Relaxed surfaces of SrNb2O6 (Pbcn)

Miller indices refer to the conventional cell with roughly a = 15.4 Å, b = 6.0 Å, c = 5.3 Å. A slab's termination, or an adsorbate's site, needn't be the most stable one. Unless it was free, the lattice is the bulk crystal's, which may come from another functional.

A (010) slab (16 Nb, 48 O and 8 Sr atoms), relaxed in r2SCAN:
72
Lattice="5.2956 0 0 0 15.4361 0 0 0 26.5649" pbc="T T F"
O 0.458 1.758 7.63
O 2.19 13.678 7.63
O 4.781 6.088 7.94
O 3.162 9.348 7.94
O 3.048 3.711 8.244
O 4.895 11.725 8.244
Sr 1.324 7.718 8.658
Sr 3.972 0 8.777
Nb 1.507 2.618 8.77
Nb 1.141 12.818 8.77
Nb 4.113 5.044 9.197
Nb 3.83 10.392 9.197
O 0.419 3.883 9.687
O 2.229 11.553 9.687
O 2.197 1.284 9.769
O 0.451 14.153 9.769
O 2.643 6.093 9.879
O 0.005 9.343 9.879
O 0.016 6.135 10.632
O 2.632 9.301 10.632
O 4.743 1.49 10.903
O 3.201 13.946 10.903
O 3.144 3.933 11.164
O 4.799 11.503 11.164
Nb 1.476 5.158 11.406
Nb 1.172 10.278 11.406
Sr 1.324 0 11.725
Sr 3.972 7.718 11.912
Nb 4.198 2.626 12.163
Nb 3.745 12.81 12.163
O 0.53 3.85 12.465
O 2.118 11.586 12.465
O 2.016 6.335 12.625
O 0.632 9.101 12.625
O 2.754 1.637 12.957
O 5.189 13.799 12.957
O 0.106 1.637 13.608
O 2.541 13.799 13.608
O 4.664 6.335 13.94
O 3.28 9.101 13.94
O 3.178 3.85 14.099
O 4.766 11.586 14.099
Nb 1.551 2.626 14.402
Nb 1.097 12.81 14.402
Sr 1.324 7.718 14.653
Sr 3.972 0 14.84
Nb 4.124 5.158 15.159
Nb 3.819 10.278 15.159
O 0.496 3.933 15.401
O 2.151 11.503 15.401
O 2.095 1.49 15.662
O 0.553 13.946 15.662
O 2.664 6.135 15.933
O 5.28 9.301 15.933
O 5.29 6.093 16.686
O 2.653 9.343 16.686
O 4.844 1.284 16.796
O 3.099 14.153 16.796
O 3.067 3.883 16.878
O 4.876 11.553 16.878
Nb 1.466 5.044 17.368
Nb 1.182 10.392 17.368
Sr 1.324 0 17.788
Nb 4.155 2.618 17.795
Nb 3.788 12.818 17.795
Sr 3.972 7.718 17.907
O 0.4 3.711 18.321
O 2.248 11.725 18.321
O 2.133 6.088 18.625
O 0.514 9.348 18.625
O 3.106 1.758 18.935
O 4.838 13.678 18.935

A (311) slab (32 Nb, 96 O and 16 Sr atoms), relaxed in r2SCAN:
144
Lattice="7.9469 0 0 2.6395 19.4574 0 0 0 27.98" pbc="T T F"
O 7.748 11.121 7.711
O 9.643 16.721 7.922
O 7.877 13.965 8.343
O 5.484 1.006 8.437
O 0.299 1.562 8.402
O 1.195 4.067 8.366
O 4.827 10.672 8.377
O 8.514 7.077 8.454
O 4.983 13.588 8.636
O 2.25 13.302 8.738
O 5.849 16.373 8.774
O 2.705 0.624 8.917
Sr 6.49 8.898 8.895
O 6.082 6.092 8.997
O 2.277 10.929 9.031
Nb 8.51 11.958 9.018
Nb 9.615 15.254 8.996
Nb 2 2.28 9.102
O 3.692 3.355 9.12
Nb 8.037 5.407 9.087
Nb 3.902 12.017 9.106
Sr 7.622 18.124 9.082
Sr 3.733 18.039 9.189
Nb 6.362 14.698 9.315
O 6.544 3.659 9.391
Sr 2.398 8.514 9.367
Nb 6.693 1.708 9.478
Nb 4.744 4.844 9.661
O 3.497 6.161 9.795
O 3.053 15.786 10.055
O 8.159 15.791 10.088
O 8.132 10.039 10.184
O 7.168 12.542 10.342
O 9.813 19.355 10.383
O 1.326 2.331 10.846
O 8.518 5.557 10.82
O 4.573 9.023 10.75
O 4.175 12.046 10.982
O 5.946 14.61 11.204
O 5.814 1.844 11.41
O 4.915 4.539 11.548
O 4.795 18.194 11.539
O 7.542 18.459 11.56
O 1.786 8.38 11.722
Nb 8.439 9.593 12.046
O 9.465 11.324 12.001
O 6.916 8.359 12.094
Nb 6.292 12.729 12.099
Sr 2.687 6.088 12.192
O 2.265 14.039 12.266
Sr 4.067 15.798 12.307
Nb 9.389 19.112 12.31
Nb 5.111 9.227 12.439
O 6.376 10.807 12.435
Nb 4.553 2.748 12.49
Sr 6.841 5.962 12.527
Sr 8.223 15.69 12.496
O 10.019 17.467 12.515
O 3.283 1.236 12.601
Nb 2.918 12.407 12.581
Nb 6.032 18.712 12.715
Nb 1.253 2.468 12.831
O 2.796 3.692 12.87
O 0.232 0.77 13.029
O 7.935 3.702 13.057
O 4.621 7.441 13.168
O 4.749 13.151 13.198
O 7.542 13.388 13.178
O 3.773 10.227 13.428
O 6.273 16.858 13.477
O 0.896 6.573 13.904
O 8.17 19.337 13.88
O 5.272 3.042 14.076
O 8.585 9.736 14.1
O 2.534 12.215 14.503
O 5.035 18.846 14.552
O 1.547 2.174 14.812
O 9.213 15.685 14.802
O 4.059 15.921 14.782
O 6.18 5.913 14.923
O 5.937 8.845 14.951
O 3.373 5.924 15.11
Nb 4.915 7.147 15.149
Nb 2.776 10.361 15.265
O 2.885 8.38 15.379
Nb 5.89 16.665 15.399
Nb 1.057 0.388 15.541
Sr 7.274 3.653 15.453
Nb 1.616 6.867 15.49
O 6.736 11.605 15.465
Sr 8.532 13.383 15.484
O 10.379 18.266 15.545
Nb 7.366 9.961 15.67
Sr 4.741 13.274 15.673
O 6.543 15.033 15.714
Sr 3.482 3.527 15.788
Nb 5.676 0.022 15.934
O 7.2 1.257 15.886
Nb 2.516 16.344 15.881
O 7.29 17.749 15.979
O 4.383 1.235 16.258
O 1.254 5.076 16.432
O 9.213 10.614 16.42
O 4.013 10.878 16.441
O 8.301 7.771 16.57
O 2.862 14.463 16.776
O 4.633 17.027 16.998
O 4.842 7.284 17.134
O 1.595 0.592 17.23
O 5.597 4.058 17.16
O 6.942 9.718 17.597
O 9.587 16.531 17.638
O 8.623 19.033 17.796
O 5.755 13.287 17.925
O 8.596 13.282 17.892
O 2.671 3.454 18.185
Nb 1.424 4.772 18.319
Nb 7.422 7.907 18.502
Sr 3.77 1.102 18.613
O 7.571 5.957 18.589
Nb 2.445 14.375 18.665
Sr 5.075 11.034 18.791
Nb 6.079 4.209 18.893
O 2.476 6.261 18.86
Nb 4.168 7.335 18.878
Sr 9.133 10.949 18.898
Nb 4.905 17.056 18.874
O 6.531 18.144 18.949
O 8.033 3.523 18.983
Nb 7.14 13.819 18.984
Nb 8.245 17.115 18.962
Sr 7.625 0.718 19.085
O 3.464 8.991 19.063
O 2.959 12.7 19.206
O 6.557 15.771 19.242
O 3.825 15.485 19.344
O 5.601 2.539 19.526
O 8.631 8.609 19.543
O 4.973 5.548 19.614
O 5.869 8.054 19.578
O 8.878 15.107 19.637
O 3.981 18.401 19.603
O 7.112 12.352 20.058
O 9.007 17.952 20.269

A (110) slab (16 Nb, 48 O and 8 Sr atoms), relaxed in r2SCAN:
72
Lattice="5.2956 0 0 0 16.5343 0 0 0 26.3525" pbc="T T F"
O 3.01 7.996 7.572
O 4.934 16.263 7.572
Nb 4.438 0.963 8.744
O 0.459 2.306 8.666
O 4.805 5.048 8.686
Nb 3.506 9.23 8.744
O 2.189 10.573 8.666
O 3.138 13.315 8.686
Sr 1.387 6.625 8.888
Sr 1.261 14.892 8.888
O 2.616 0.396 9.224
O 0.031 8.663 9.224
O 3.305 2.753 9.842
O 4.639 11.021 9.842
O 0.083 0.314 10.245
O 2.565 8.581 10.245
Nb 1.624 1.825 10.337
Nb 4.357 4.397 10.254
Nb 1.024 10.092 10.337
Nb 3.586 12.664 10.254
O 2.799 5.49 10.594
O 5.145 13.757 10.594
O 0.702 3.408 11.053
O 1.946 11.675 11.053
O 0.159 5.843 11.231
O 2.489 14.11 11.231
O 2.049 1.081 11.93
O 0.598 9.349 11.93
Sr 4.032 7.694 12.04
Sr 3.912 15.961 12.04
Nb 1.626 5.112 12.323
Nb 1.022 13.379 12.323
O 3.317 4.004 12.591
O 4.627 12.271 12.591
O 2.033 6.682 13.072
O 0.614 14.949 13.072
O 4.681 1.585 13.281
O 3.262 9.852 13.281
O 0.669 4.263 13.762
O 1.979 12.531 13.762
Nb 4.274 3.155 14.03
Nb 3.669 11.422 14.03
Sr 1.384 0.574 14.312
Sr 1.264 8.841 14.312
O 4.697 7.186 14.422
O 3.246 15.453 14.422
O 2.806 2.424 15.121
O 5.137 10.692 15.121
O 3.35 4.859 15.3
O 4.594 13.126 15.3
O 0.151 2.777 15.758
O 2.497 11.045 15.758
Nb 4.272 6.442 16.015
Nb 3.672 14.709 16.015
Nb 1.71 3.87 16.099
O 2.731 7.953 16.107
Nb 0.938 12.137 16.099
O 5.212 16.22 16.107
O 0.657 5.514 16.511
O 1.991 13.781 16.511
O 5.264 7.871 17.129
O 2.679 16.139 17.129
Sr 4.035 1.642 17.464
Sr 3.909 9.91 17.464
Nb 1.79 7.305 17.608
Nb 0.858 15.572 17.608
O 2.157 3.219 17.667
O 3.107 5.961 17.686
O 0.491 11.486 17.667
O 4.836 14.228 17.686
O 0.362 0.271 18.781
O 2.286 8.539 18.781

A (310) slab (24 Nb, 72 O and 12 Sr atoms), relaxed in r2SCAN:
108
Lattice="5.2956 0 0 0 23.5429 0 0 0 26.4069" pbc="T T F"
O 1.016 7.693 7.072
O 1.631 19.464 7.072
O 1.388 4.675 7.413
O 1.26 16.446 7.413
O 5.279 1.591 7.749
O 2.665 13.362 7.749
Nb 0.949 6.372 8.182
Nb 1.699 18.143 8.182
Nb 1.153 2.88 8.251
Sr 1.336 11.31 8.288
Nb 1.495 14.652 8.251
Sr 1.312 23.081 8.288
O 2.555 1.736 8.436
O 0.093 13.507 8.436
O 4.47 6.179 8.822
O 3.156 9.712 8.819
O 3.474 17.951 8.822
O 4.787 21.483 8.819
O 1.927 6.835 9.774
O 0.721 18.606 9.774
O 0.578 3.268 9.927
O 2.07 15.039 9.927
O 5.191 10.99 10.273
O 2.753 22.762 10.273
Sr 3.99 1.785 10.356
Sr 3.954 13.557 10.356
O 3.181 4.243 10.524
Nb 3.645 9.847 10.504
O 4.762 16.015 10.524
Nb 4.299 21.618 10.504
Nb 3.635 5.962 10.553
Nb 4.309 17.734 10.553
O 2.5 11.575 10.718
O 0.148 23.347 10.718
O 4.604 8.19 10.89
O 3.339 19.961 10.89
O 1.963 9.23 11.551
O 0.684 21.001 11.551
O 5.141 5.85 11.757
O 2.802 17.622 11.757
Nb 0.991 7.604 11.914
Nb 1.657 19.375 11.914
O 2.101 1.39 11.965
Nb 1.024 11.457 11.994
O 0.546 13.162 11.965
Nb 1.623 23.228 11.994
Sr 1.327 3.859 12.194
O 2.489 6.384 12.2
Sr 1.321 15.63 12.194
O 0.159 18.155 12.2
O 4.629 10.569 12.74
O 3.314 22.341 12.74
O 4.753 2.313 12.792
O 3.191 14.085 12.792
O 0.543 7.807 13.614
O 2.105 19.579 13.614
O 1.981 11.323 13.667
O 0.666 23.094 13.667
O 2.807 3.737 14.207
Sr 3.968 6.262 14.213
O 5.136 15.509 14.207
Sr 3.975 18.033 14.213
O 3.194 8.73 14.442
Nb 3.672 10.436 14.413
O 4.749 20.502 14.442
Nb 4.271 22.207 14.413
Nb 4.305 2.517 14.493
Nb 3.639 14.288 14.493
O 0.154 4.271 14.65
O 2.493 16.042 14.65
O 3.332 0.891 14.856
O 4.611 12.662 14.856
O 0.692 1.931 15.517
O 1.956 13.703 15.517
O 5.147 10.317 15.689
O 2.796 22.088 15.689
Nb 1.651 0.274 15.903
Nb 1.661 4.158 15.854
O 2.114 5.878 15.883
Nb 0.997 12.046 15.903
Nb 0.987 15.93 15.854
O 0.534 17.649 15.883
Sr 1.306 8.336 16.051
O 2.543 10.902 16.134
Sr 1.342 20.107 16.051
O 0.105 22.674 16.134
O 4.718 6.853 16.48
O 3.226 18.624 16.48
O 3.369 3.286 16.632
O 4.574 15.057 16.632
O 2.139 0.409 17.588
O 0.826 3.942 17.585
O 0.508 12.181 17.588
O 1.822 15.713 17.585
O 2.74 8.385 17.971
O 5.203 20.157 17.971
Sr 3.984 10.582 18.119
Sr 3.96 22.354 18.119
Nb 4.347 3.749 18.225
Nb 4.143 7.24 18.155
Nb 3.597 15.52 18.225
Nb 3.801 19.012 18.155
O 0.017 8.53 18.658
O 2.631 20.302 18.658
O 3.908 5.446 18.994
O 4.036 17.217 18.994
O 4.279 2.428 19.335
O 3.664 14.2 19.335
